Relaxed structures from a DFT study of Si(OEt)4 adsorbed on bare Mo(110)

They can include metastable forms and reference structures, such as a clean host or a free molecule. Learned potentials proposed many of the starting structures, and made any amorphous part.

A slab (C8H20Mo64O4Si), relaxed in r2SCAN+rVV10 with the first 32 atoms held:
97
Lattice="10.8912 0 0 -3.6304 10.2683 0 0 0 31" pbc="T T F"
Mo 0.908 1.284 5
Mo 3.63 1.284 5
Mo 6.353 1.284 5
Mo 9.076 1.284 5
Mo 0 3.851 5
Mo 2.723 3.851 5
Mo 5.446 3.851 5
Mo 8.168 3.851 5
Mo -0.908 6.418 5
Mo 1.815 6.418 5
Mo 4.538 6.418 5
Mo 7.261 6.418 5
Mo -1.815 8.985 5
Mo 0.908 8.985 5
Mo 3.63 8.985 5
Mo 6.353 8.985 5
Mo 0 0 7.223
Mo 2.723 0 7.223
Mo 5.446 0 7.223
Mo 8.168 0 7.223
Mo -0.908 2.567 7.223
Mo 1.815 2.567 7.223
Mo 4.538 2.567 7.223
Mo 7.261 2.567 7.223
Mo -1.815 5.134 7.223
Mo 0.908 5.134 7.223
Mo 3.63 5.134 7.223
Mo 6.353 5.134 7.223
Mo -2.723 7.701 7.223
Mo 0 7.701 7.223
Mo 2.723 7.701 7.223
Mo 5.446 7.701 7.223
Mo 3.621 1.274 9.44
Mo 9.065 1.295 9.447
Mo 7.265 6.43 9.437
Mo 3.633 8.989 9.44
Mo 6.356 8.987 9.447
Mo 0.904 1.278 9.452
Mo 6.344 1.297 9.454
Mo -0.001 3.85 9.454
Mo 2.729 3.844 9.462
Mo 5.45 3.846 9.487
Mo 8.156 3.869 9.454
Mo -0.906 6.412 9.457
Mo 1.819 6.41 9.451
Mo 4.545 6.408 9.463
Mo -1.809 8.983 9.458
Mo 0.908 8.987 9.452
Mo 5.469 7.731 11.55
Mo 0.017 0.005 11.571
Mo 8.165 0.008 11.552
Mo 4.496 2.504 11.642
Mo -0.888 2.585 11.56
Mo 1.801 2.564 11.582
Mo 0.932 5.13 11.597
Mo 9.059 5.149 11.6
Mo -2.705 7.691 11.578
Mo 0.004 7.685 11.601
Mo 2.705 7.707 11.569
Mo -0.928 10.242 11.577
Mo 1.803 10.235 11.561
Mo 7.289 2.542 11.688
Mo 6.366 5.117 11.68
Mo 3.604 5.19 11.654
O 4.822 5.187 13.495
Si 6.044 3.713 13.823
H 5.432 7.998 13.81
O 7.226 2.402 13.865
O 4.69 2.653 13.881
H 8.853 0.2 14.102
H 2.773 2.101 14.268
H 3.511 6.557 14.292
H 6.403 0.578 14.39
C 4.503 6.158 14.535
H 6.538 6.872 14.647
C 5.52 7.26 14.632
C 3.537 2.73 14.743
H 3.161 3.758 14.745
C 7.12 1.31 14.788
C 8.47 0.681 15.014
H 8.228 5.121 15.109
H 9.207 1.427 15.318
O 6.348 4.282 15.349
H 4.447 5.608 15.474
H 5.348 7.844 15.54
H 6.716 1.71 15.723
C 7.666 4.52 15.838
H 4.767 10.183 15.789
H 8.201 3.57 15.947
H 4.193 1.195 16.099
C 3.85 2.23 16.133
H 4.616 2.845 16.608
H 2.944 2.27 16.741
H 7.061 6.191 17.055
C 7.573 5.234 17.166
H 8.572 5.422 17.564
H 7.02 4.631 17.888

A slab (C8H20Mo64O4Si), relaxed in r2SCAN+rVV10 with the first 32 atoms held:
97
Lattice="10.8912 0 0 -3.6304 10.2683 0 0 0 31" pbc="T T F"
Mo 0.908 1.284 5
Mo 3.63 1.284 5
Mo 6.353 1.284 5
Mo 9.076 1.284 5
Mo 0 3.851 5
Mo 2.723 3.851 5
Mo 5.446 3.851 5
Mo 8.168 3.851 5
Mo -0.908 6.418 5
Mo 1.815 6.418 5
Mo 4.538 6.418 5
Mo 7.261 6.418 5
Mo -1.815 8.985 5
Mo 0.908 8.985 5
Mo 3.63 8.985 5
Mo 6.353 8.985 5
Mo 0 0 7.223
Mo 2.723 0 7.223
Mo 5.446 0 7.223
Mo 8.168 0 7.223
Mo -0.908 2.567 7.223
Mo 1.815 2.567 7.223
Mo 4.538 2.567 7.223
Mo 7.261 2.567 7.223
Mo -1.815 5.134 7.223
Mo 0.908 5.134 7.223
Mo 3.63 5.134 7.223
Mo 6.353 5.134 7.223
Mo -2.723 7.701 7.223
Mo 0 7.701 7.223
Mo 2.723 7.701 7.223
Mo 5.446 7.701 7.223
Mo 0.907 1.282 9.448
Mo 3.629 1.285 9.448
Mo 9.066 1.29 9.447
Mo 0 3.85 9.444
Mo 1.813 6.42 9.446
Mo 7.258 6.419 9.449
Mo 3.63 8.985 9.446
Mo 6.354 8.986 9.447
Mo 6.34 1.293 9.46
Mo 2.735 3.841 9.456
Mo 5.461 3.84 9.469
Mo 8.153 3.858 9.461
Mo -0.909 6.414 9.456
Mo 4.55 6.408 9.458
Mo -1.814 8.984 9.46
Mo 0.909 8.987 9.459
Mo 3.6 5.157 11.544
Mo -0.889 2.571 11.564
Mo 1.796 2.558 11.565
Mo 0.905 5.139 11.591
Mo -1.797 5.153 11.566
Mo -2.718 7.721 11.583
Mo 0.008 7.695 11.599
Mo 2.719 7.703 11.595
Mo 5.446 7.719 11.568
Mo 1.8 10.243 11.57
Mo 4.54 10.249 11.564
Mo -3.627 10.267 11.589
Mo -0.921 10.258 11.586
Mo 4.534 2.558 11.678
Mo 7.267 2.554 11.655
Mo 6.361 5.151 11.685
O 4.555 2.766 13.948
O 6.166 5.057 13.948
O 7.279 2.512 13.96
H 2.609 2.21 14.133
H 9.321 2.684 14.122
H 8.712 0.27 14.337
H 5.918 7.051 14.286
Si 5.993 3.47 14.36
H 2.741 4.691 14.492
H 8.357 6.493 14.485
C 8.487 2.365 14.763
C 3.364 2.657 14.79
C 6.265 6.19 14.867
C 8.649 0.937 15.204
C 2.91 3.992 15.319
C 7.681 6.374 15.339
H 3.583 1.936 15.58
H 8.425 3.059 15.604
H 5.572 6.01 15.69
H 7.822 0.609 15.836
H 9.584 0.835 15.762
H 1.957 3.864 15.838
H 8.01 5.524 15.939
H 7.748 7.278 15.949
O 6.013 3.576 15.997
H 3.631 4.424 16.016
H 5.84 1.545 16.421
C 5.798 2.518 16.927
H 4.79 2.629 17.341
H 7.827 2.412 17.67
C 6.817 2.587 18.042
H 6.788 3.568 18.517
H 6.597 1.829 18.797

A slab (C8H20Mo64O4Si), relaxed in r2SCAN+rVV10 with the first 32 atoms held:
97
Lattice="10.8912 0 0 -3.6304 10.2683 0 0 0 31" pbc="T T F"
Mo 0.908 1.284 5
Mo 3.63 1.284 5
Mo 6.353 1.284 5
Mo 9.076 1.284 5
Mo 0 3.851 5
Mo 2.723 3.851 5
Mo 5.446 3.851 5
Mo 8.168 3.851 5
Mo -0.908 6.418 5
Mo 1.815 6.418 5
Mo 4.538 6.418 5
Mo 7.261 6.418 5
Mo -1.815 8.985 5
Mo 0.908 8.985 5
Mo 3.63 8.985 5
Mo 6.353 8.985 5
Mo 0 0 7.223
Mo 2.723 0 7.223
Mo 5.446 0 7.223
Mo 8.168 0 7.223
Mo -0.908 2.567 7.223
Mo 1.815 2.567 7.223
Mo 4.538 2.567 7.223
Mo 7.261 2.567 7.223
Mo -1.815 5.134 7.223
Mo 0.908 5.134 7.223
Mo 3.63 5.134 7.223
Mo 6.353 5.134 7.223
Mo -2.723 7.701 7.223
Mo 0 7.701 7.223
Mo 2.723 7.701 7.223
Mo 5.446 7.701 7.223
Mo 3.634 1.287 9.438
Mo 5.458 3.845 9.443
Mo 0.009 3.857 9.437
Mo 2.723 3.856 9.448
Mo -1.822 8.984 9.448
Mo 3.625 8.974 9.442
Mo 0.895 1.287 9.465
Mo 6.372 1.277 9.453
Mo 9.071 1.284 9.49
Mo 8.191 3.844 9.456
Mo -0.912 6.416 9.455
Mo 1.811 6.423 9.457
Mo 4.533 6.414 9.454
Mo 7.261 6.417 9.453
Mo 0.91 8.986 9.45
Mo 6.342 8.988 9.463
Mo 4.546 2.564 11.547
Mo 1.84 2.604 11.551
Mo -1.79 5.123 11.6
Mo 0.893 5.147 11.58
Mo 3.631 5.15 11.573
Mo 6.361 5.159 11.556
Mo -2.727 7.72 11.59
Mo -0.014 7.702 11.602
Mo 2.699 7.673 11.578
Mo 5.45 7.693 11.587
Mo 1.791 10.246 11.559
Mo -0.893 10.252 11.569
Mo 7.222 2.597 11.67
Mo 9.967 2.574 11.694
Mo 4.483 10.207 11.661
Mo -3.565 10.261 11.65
O -0.306 1.149 13.464
Si 8.737 1.855 13.823
H 2.122 2.649 13.832
O 8.218 0.224 13.853
O 7.131 2.578 13.871
H 4.556 3.48 14.157
H 5.214 7.816 14.152
H 1.41 0.341 14.261
H 5.632 1.245 14.384
C 0.699 1.137 14.512
C 1.405 2.457 14.656
H 0.704 3.29 14.706
C 6.129 2.135 14.797
H 3.337 9.241 14.88
C 5.352 8.486 15.013
H 6.381 8.848 15.005
C 4.36 9.62 14.978
C 5.131 3.236 15.06
H -1.426 4.275 15.212
H 0.186 0.874 15.438
O 9.174 2.228 15.376
H 5.635 4.15 15.383
H 2.02 2.453 15.561
H 6.637 1.848 15.724
H 4.428 2.925 15.836
C 9.039 3.543 15.912
H 5.192 7.883 15.91
H 4.433 10.228 15.883
H 7.978 3.792 16.025
H -0.085 3.378 17.132
C -1.146 3.602 17.246
H -1.244 4.598 17.681
H 9.315 2.876 17.94

The free adsorbate (C8H20O4Si), relaxed in r2SCAN+rVV10:
33
C8H20O4Si
Si -0.133 -0.02 -0.409
C -2.397 -2.394 0.723
C -2.606 -0.968 0.265
O -1.627 -0.58 -0.697
H -1.44 -2.493 1.238
H -2.408 -3.076 -0.129
H -3.189 -2.691 1.413
H -2.577 -0.286 1.12
H -3.578 -0.86 -0.224
C -0.242 3.706 -1.688
C -0.822 2.479 -1.026
O 0.107 1.403 -1.152
H -0.94 4.541 -1.619
H 0.694 3.994 -1.209
H -0.039 3.507 -2.741
H -1.023 2.676 0.035
H -1.769 2.194 -1.497
C 1.285 1.942 2.086
C 1.2 0.445 1.88
O -0.012 0.077 1.219
H 1.318 2.46 1.127
H 0.419 2.298 2.646
H 2.187 2.197 2.646
H 2.063 0.088 1.304
H 1.204 -0.076 2.841
C 2.411 -2.887 -1.342
C 1.177 -2.331 -0.673
O 1.031 -0.96 -1.036
H 2.542 -3.939 -1.084
H 2.325 -2.802 -2.426
H 3.298 -2.337 -1.025
H 0.285 -2.887 -0.984
H 1.258 -2.42 0.418

A slab (C8H20Mo64O4Si), relaxed in rev-vdW-DF2 with the first 32 atoms held:
97
Lattice="10.9054 0 0 -3.6351 10.2817 0 0 0 31.0403" pbc="T T F"
Mo 0.909 1.286 5.006
Mo 3.635 1.286 5.006
Mo 6.361 1.286 5.006
Mo 9.088 1.286 5.006
Mo 0 3.856 5.006
Mo 2.727 3.856 5.006
Mo 5.453 3.856 5.006
Mo 8.179 3.856 5.006
Mo -0.909 6.426 5.006
Mo 1.817 6.426 5.006
Mo 4.544 6.426 5.006
Mo 7.27 6.426 5.006
Mo -1.817 8.997 5.006
Mo 0.909 8.997 5.006
Mo 3.635 8.997 5.006
Mo 6.361 8.997 5.006
Mo 0 0 7.232
Mo 2.727 0 7.232
Mo 5.453 0 7.232
Mo 8.179 0 7.232
Mo -0.909 2.57 7.232
Mo 1.817 2.57 7.232
Mo 4.544 2.57 7.232
Mo 7.27 2.57 7.232
Mo -1.817 5.141 7.232
Mo 0.909 5.141 7.232
Mo 3.635 5.141 7.232
Mo 6.361 5.141 7.232
Mo -2.727 7.711 7.232
Mo 0 7.711 7.232
Mo 2.727 7.711 7.232
Mo 5.453 7.711 7.232
Mo 7.272 6.437 9.447
Mo 3.636 9 9.447
Mo 0.907 1.279 9.461
Mo 3.627 1.276 9.45
Mo 6.351 1.299 9.465
Mo 9.078 1.297 9.455
Mo 2.733 3.848 9.47
Mo -0.001 3.856 9.464
Mo 5.456 3.852 9.502
Mo 8.163 3.874 9.471
Mo -0.908 6.42 9.467
Mo 1.821 6.416 9.46
Mo 4.553 6.415 9.474
Mo -1.812 8.995 9.467
Mo 0.908 8.998 9.462
Mo 6.366 8.998 9.456
Mo 0.013 0.006 11.586
Mo 8.173 0.003 11.556
Mo -0.885 2.588 11.573
Mo 1.808 2.566 11.593
Mo 0.931 5.137 11.61
Mo 9.071 5.158 11.614
Mo -2.709 7.702 11.593
Mo 0.003 7.697 11.614
Mo 2.707 7.72 11.58
Mo 5.48 7.742 11.563
Mo 1.803 10.248 11.577
Mo -0.929 10.255 11.593
Mo 4.504 2.513 11.656
Mo 7.311 2.535 11.691
Mo 6.368 5.125 11.71
Mo 3.605 5.203 11.669
O 4.788 5.236 13.507
H 5.403 8.057 13.817
O 7.294 2.426 13.89
O 4.715 2.654 13.892
Si 6.085 3.721 13.853
H 9.146 0.432 14.236
H 2.777 2.121 14.264
H 3.467 6.613 14.309
H 6.641 0.514 14.389
C 4.468 6.21 14.55
H 6.512 6.939 14.69
C 5.483 7.32 14.655
C 7.254 1.327 14.826
C 3.569 2.697 14.778
H 3.219 3.739 14.861
C 8.657 0.847 15.136
H 8.13 5.289 15.221
O 6.314 4.277 15.411
H 9.286 1.67 15.507
H 4.412 5.654 15.496
H 5.29 7.917 15.562
H 6.752 1.687 15.739
H 8.62 0.058 15.903
C 7.609 4.612 15.926
H 4.208 1.041 16.012
H 8.228 3.701 16.009
C 3.882 2.085 16.128
H 2.971 2.093 16.746
H 4.664 2.654 16.65
H 6.856 6.193 17.203
C 7.445 5.268 17.282
H 8.43 5.52 17.702
H 6.932 4.591 17.981

A slab (C8H20Mo64O4Si), relaxed in vdW-DF2 with the first 32 atoms held:
97
Lattice="11.1831 0 0 -3.7277 10.5435 0 0 0 31.8308" pbc="T T F"
Mo 0.932 1.318 5.134
Mo 3.727 1.318 5.134
Mo 6.523 1.318 5.134
Mo 9.319 1.318 5.134
Mo 0 3.954 5.134
Mo 2.796 3.954 5.134
Mo 5.592 3.954 5.134
Mo 8.387 3.954 5.134
Mo -0.932 6.59 5.134
Mo 1.864 6.59 5.134
Mo 4.66 6.59 5.134
Mo 7.456 6.59 5.134
Mo -1.864 9.226 5.134
Mo 0.932 9.226 5.134
Mo 3.727 9.226 5.134
Mo 6.523 9.226 5.134
Mo 0 0 7.417
Mo 2.796 0 7.417
Mo 5.592 0 7.417
Mo 8.387 0 7.417
Mo -0.932 2.636 7.417
Mo 1.864 2.636 7.417
Mo 4.66 2.636 7.417
Mo 7.456 2.636 7.417
Mo -1.864 5.272 7.417
Mo 0.932 5.272 7.417
Mo 3.727 5.272 7.417
Mo 6.523 5.272 7.417
Mo -2.796 7.907 7.417
Mo 0 7.907 7.417
Mo 2.796 7.907 7.417
Mo 5.592 7.907 7.417
Mo 0.936 1.316 9.699
Mo 3.722 1.323 9.7
Mo 6.511 1.329 9.713
Mo 9.32 1.323 9.685
Mo 2.796 3.939 9.697
Mo -0.004 3.952 9.708
Mo 8.366 3.97 9.726
Mo -0.936 6.583 9.713
Mo 1.855 6.584 9.706
Mo 4.684 6.58 9.729
Mo 7.439 6.612 9.697
Mo -1.859 9.229 9.707
Mo 0.928 9.231 9.7
Mo 3.738 9.224 9.698
Mo 6.537 9.247 9.66
Mo 5.592 3.953 9.77
Mo 4.678 10.46 11.848
Mo -0.89 2.641 11.865
Mo 1.878 2.644 11.889
Mo 7.524 2.563 11.916
Mo 0.966 5.276 11.912
Mo 3.652 5.33 11.931
Mo 9.292 5.295 11.908
Mo -0.015 7.895 11.919
Mo 5.59 7.912 11.932
Mo 8.363 7.906 11.885
Mo 2.676 7.979 11.874
Mo -0.956 10.536 11.892
Mo 1.832 10.539 11.873
Mo 7.444 10.526 11.88
Mo 4.628 2.648 12.009
Mo 6.592 5.21 12.13
O 5.036 6.358 13.408
O 7.73 2.491 14.284
O 5.034 3.017 14.336
Si 6.597 3.792 14.316
H 7.451 0.492 14.8
C 4.657 6.643 14.819
H 3.634 7.031 14.783
H 9.927 0.995 14.891
H 3.716 0.701 14.956
H 5.535 8.623 14.974
H 3.136 3.151 15.146
C 7.83 1.403 15.276
H 4.66 5.696 15.355
H 6.633 7.311 15.428
C 4.11 2.773 15.468
C 5.598 7.65 15.469
C 9.276 1.235 15.734
C 4.03 1.291 15.82
O 6.687 4.365 15.9
H 8.206 5.809 15.857
H 7.181 1.655 16.119
H 4.992 0.909 16.17
H 9.646 2.146 16.209
H 4.464 3.365 16.314
H 8.71 4.212 16.418
H 9.336 0.417 16.459
C 7.9 4.947 16.461
H 5.314 7.777 16.519
H 3.293 1.148 16.617
C 7.625 5.359 17.905
H 6.821 6.096 17.95
H 8.523 5.798 18.347
H 7.332 4.492 18.502
